Relaxed crystal structures

Sb2O3 (P63), relaxed in PBE:
{"group": "P6_3", "cell": {"a": 14.322, "c": 4.277}, "sites": [["Sb", "6c", 0.6041, 0.0671, 0], ["Sb", "2b", "2/3", "1/3", 0.25], ["O", "6c", 0.4445, 0.9595, 0.0168], ["O", "6c", 0.5928, 0.199, -0.005]]}

Sb2O3 (P63), relaxed in PBE:
{"group": "P6_3", "cell": {"a": 12.406, "c": 4.225}, "sites": [["Sb", "6c", 0.6203, 0.0332, 0], ["Sb", "2b", "2/3", "1/3", 0.2472], ["O", "6c", 0.4344, 0.9711, -0.0044], ["O", "6c", 0.6963, 0.2156, 0.9878]]}

Sb2O3 (P3), relaxed in PBE:
{"group": "P3", "cell": {"a": 13.163, "c": 4.25}, "sites": [["Sb", "3d", 0.5509, 0.0329, 0], ["Sb", "3d", 0.3193, 0.9233, 0.5081], ["Sb", "1c", "2/3", "1/3", 0.2494], ["Sb", "1b", "1/3", "2/3", 0.2634], ["O", "3d", 0.3736, 0.9387, 0.0135], ["O", "3d", 0.4972, 0.0118, 0.5131], ["O", "3d", 0.5671, 0.1905, 0.9928], ["O", "3d", 0.2794, 0.758, 0.521]]}

Sb2O3 (I213), relaxed in PBE:
{"group": "I2_13", "cell": {"a": 9.394}, "sites": [["Sb", "8a", 0.0717, 0.0717, 0.0717], ["O", "12b", 0.1575, 0, 0.25]]}
